Relaxed structures from a DFT study of the aqueous equilibrium [Cd(NH2OH)(H2O)5]²⁺ + NH2OH ⇌ [Cd(NH2OH)2(H2O)5]²⁺; ligand, in any protonation state: hydroxylamine

They can include metastable forms and fragments. Learned potentials proposed many of the starting structures.

A dissolved species (1 Cd, 16 H, 2 N and 7 O atoms, charge +2, singlet), relaxed in B3LYP-D4 in a continuum of water:
26
pbc="F F F"
Cd -0.391 -0.078 0.35
N 1.975 1.36 -1.431
O 1.864 0.759 -0.185
H 1.775 2.37 -1.375
H 1.293 0.927 -2.088
N 0.897 -2.008 0.5
O 2.22 -1.817 0.021
H 0.487 -2.766 -0.055
H 0.969 -2.355 1.462
O -1.577 -0.532 2.391
O -2.374 -1.276 -0.318
O -0.189 -0.239 -2.158
O 0.572 1.531 1.994
O -1.426 1.905 -0.295
H 2.925 1.25 -1.816
H 2.257 -0.829 -0.152
H -1.875 -1.454 2.451
H -1.015 -0.397 3.171
H -2.538 -1.191 -1.271
H -3.18 -0.943 0.108
H -0.01 -1.141 -2.469
H -0.972 0.052 -2.652
H 1.327 1.57 1.364
H 0.922 1.104 2.791
H -2.241 1.754 -0.801
H -1.695 2.445 0.466

A dissolved species (1 Cd, 14 H, 2 N and 6 O atoms, charge +2, singlet), relaxed in B3LYP-D4 in a continuum of water:
23
pbc="F F F"
Cd 0.154 -0.134 0.059
N -0.609 -2.171 -0.784
O -1.246 -1.972 -2.033
H 0.174 -2.821 -0.916
H -1.278 -2.617 -0.146
N 0.728 1.996 0.818
O -0.439 2.705 1.193
H 1.216 2.533 0.092
H 1.351 1.936 1.632
O 2.387 -0.586 -0.62
O 0.672 -1.234 2.103
O -2.019 0.391 0.925
O -0.318 0.668 -2.149
H -2.7 0.369 0.234
H 1.529 -0.96 2.469
H 3.04 -0.387 0.071
H -0.965 1.391 -2.148
H -0.782 -0.094 -2.544
H 2.651 -0.042 -1.379
H -0.167 3.567 1.557
H 0.026 -1.025 2.798
H -1.926 1.333 1.164
H -1.481 -2.845 -2.397

A dissolved species (1 Cd, 12 H, 2 N and 5 O atoms, charge +2, singlet), relaxed in B3LYP-D4 in a continuum of water:
20
pbc="F F F"
Cd -0.198 -0.094 -0.055
N 1.594 -1.331 0.651
O 2.219 -1.942 -0.462
H 2.285 -0.749 1.139
H 1.29 -2.066 1.301
N -0.496 2.138 -0.475
O -0.976 2.776 0.693
H 0.382 2.588 -0.76
H -1.177 2.277 -1.23
O 0.41 -0.661 -2.267
O -2.163 -1.226 -0.411
O -0.961 0.328 2.148
H -2.082 -1.936 -1.069
H -0.293 0.124 2.822
H 1.208 -1.211 -2.16
H -1.072 1.296 2.178
H -2.515 -1.652 0.388
H -1.108 3.719 0.488
H 0.695 0.107 -2.788
H 2.957 -2.484 -0.131

A dissolved species (1 Cd, 14 H, 2 N and 6 O atoms, charge +2, singlet), relaxed in B3LYP-D4 in a continuum of water:
23
pbc="F F F"
Cd 0.06 0.017 0.004
N -1.496 0.001 1.757
O -0.821 0.279 2.972
H -2.211 0.722 1.608
H -1.977 -0.901 1.853
N -0.962 -1.002 -1.843
O -0.211 -0.702 -3.007
H -0.992 -2.021 -1.728
H -1.924 -0.677 -1.987
O 1.413 1.191 1.571
O 1.943 0.177 -1.442
O -0.725 2.144 -0.733
O 0.966 -2.064 0.728
H -0.194 2.872 -0.371
H 1.559 -0.065 -2.307
H 1.019 -2.122 1.696
H 0.904 1.077 2.398
H 2.262 0.748 1.728
H 1.879 -2.186 0.42
H 2.246 1.094 -1.544
H -1.488 0.375 3.676
H -0.594 -1.196 -3.753
H -0.655 2.24 -1.697

A dissolved species with 12 outer waters (1 Cd, 38 H, 2 N and 18 O atoms, charge +2, singlet), relaxed in B3LYP-D4 in a continuum of water:
59
pbc="F F F"
Cd -0.235 -0.654 -0.34
N -1.571 -1.006 1.577
O -0.929 -0.493 2.736
H -2.466 -0.514 1.458
H -1.776 -1.997 1.74
N -1.489 -1.673 -2.015
O -1.735 -0.742 -3.065
H -1.073 -2.511 -2.433
H -2.399 -1.944 -1.612
O 0.816 0.942 1.063
O 1.293 0.012 -2.081
O -1.645 1.203 -1.073
O 1.202 -2.374 0.292
H -1.108 2.03 -0.999
H 0.833 0.035 -2.934
H 1.367 -2.269 1.267
H 0.532 0.676 1.956
H 1.798 0.822 1.004
H 2.069 -2.201 -0.148
H 1.699 0.911 -1.963
H -1.566 -0.582 3.501
H -2.629 -0.976 -3.441
H -1.731 0.962 -2.015
O -4.324 -1.793 -0.988
H -4.258 -0.956 -0.464
H -4.929 -2.369 -0.498
O 3.57 -0.122 3.157
H 3.416 0.588 3.798
H 3.598 0.324 2.284
O -0.563 5.615 0.661
H 0.129 5.99 1.229
H -1.354 5.6 1.222
O -3.857 0.533 0.369
H -3.128 0.93 -0.166
H -4.539 1.217 0.444
O 5.406 -2.814 -2.377
H 5.092 -3.447 -3.042
H 6.011 -2.232 -2.863
O 0.104 3.158 -0.391
H -0.133 4.02 0.027
H 0.325 2.533 0.336
O 3.477 0.765 0.508
H 3.323 1.465 -0.162
H 3.558 -0.066 -0.02
O -4.247 -1.471 -3.703
H -4.8 -0.741 -4.021
H -4.473 -1.575 -2.746
O 1.475 -1.943 2.959
H 2.198 -1.28 3.066
H 0.644 -1.424 3.015
O -2.707 -0.79 4.702
H -2.326 -1.178 5.507
H -3.094 0.051 4.995
O 3.379 -1.488 -1.069
H 4.087 -1.945 -1.582
H 2.772 -1.064 -1.712
O 2.443 2.406 -1.53
H 2.822 2.962 -2.227
H 1.644 2.883 -1.191

A dissolved species with 12 outer waters (1 Cd, 40 H, 2 N and 19 O atoms, charge +2, singlet), relaxed in B3LYP-D4 in a continuum of water:
62
pbc="F F F"
Cd 0.283 -0.513 0.049
N 2.327 0.62 -2.101
O 2.408 0.39 -0.733
H 1.684 1.406 -2.285
H 1.923 -0.22 -2.556
N 1.86 -2.15 0.704
O 3.193 -1.81 0.336
H 1.654 -3.056 0.268
H 1.862 -2.29 1.718
O -0.772 -1.443 2.142
O -1.886 -1.303 -0.525
O 0.655 -1.619 -2.197
O 0.574 1.126 1.813
O -0.372 1.441 -1.166
H 3.272 0.832 -2.496
H 3.063 -0.975 -0.212
H -0.919 -2.386 1.941
H -0.075 -1.4 2.828
H -1.952 -1.373 -1.505
H -2.542 -0.602 -0.268
H 0.672 -2.576 -1.956
H -0.167 -1.5 -2.719
H 1.408 1.624 1.636
H 0.762 0.61 2.631
H -1.097 1.315 -1.816
H -0.79 2 -0.469
O -2.765 1.219 -2.623
H -3.212 1.145 -1.743
H -3.162 1.978 -3.076
O 3.054 2.056 1.163
H 3.378 2.94 0.938
H 2.911 1.564 0.302
O 0.622 -4.182 -1.199
H 0.529 -4.976 -1.747
H -0.164 -4.171 -0.6
O -1.626 2.526 1.031
H -1.68 3.47 1.306
H -0.888 2.114 1.535
O -1.855 -1.221 -3.298
H -2.275 -0.328 -3.262
H -2.423 -1.778 -3.85
O -1.426 -3.741 0.576
H -2.181 -4.34 0.679
H -1.783 -2.923 0.151
O -1.857 5.189 1.733
H -1.158 5.742 1.349
H -1.79 5.344 2.689
O 4.974 1.081 -2.996
H 5.186 2.009 -3.182
H 5.598 0.826 -2.297
O -3.483 0.813 -0.027
H -2.92 1.467 0.453
H -4.358 0.793 0.425
O 3.812 -0.241 2.636
H 3.668 0.639 2.228
H 3.779 -0.853 1.87
O -5.951 0.763 1.21
H -6.653 0.424 0.631
H -5.971 0.175 1.982
O 1.361 -0.652 3.774
H 1.383 -0.461 4.724
H 2.295 -0.557 3.45
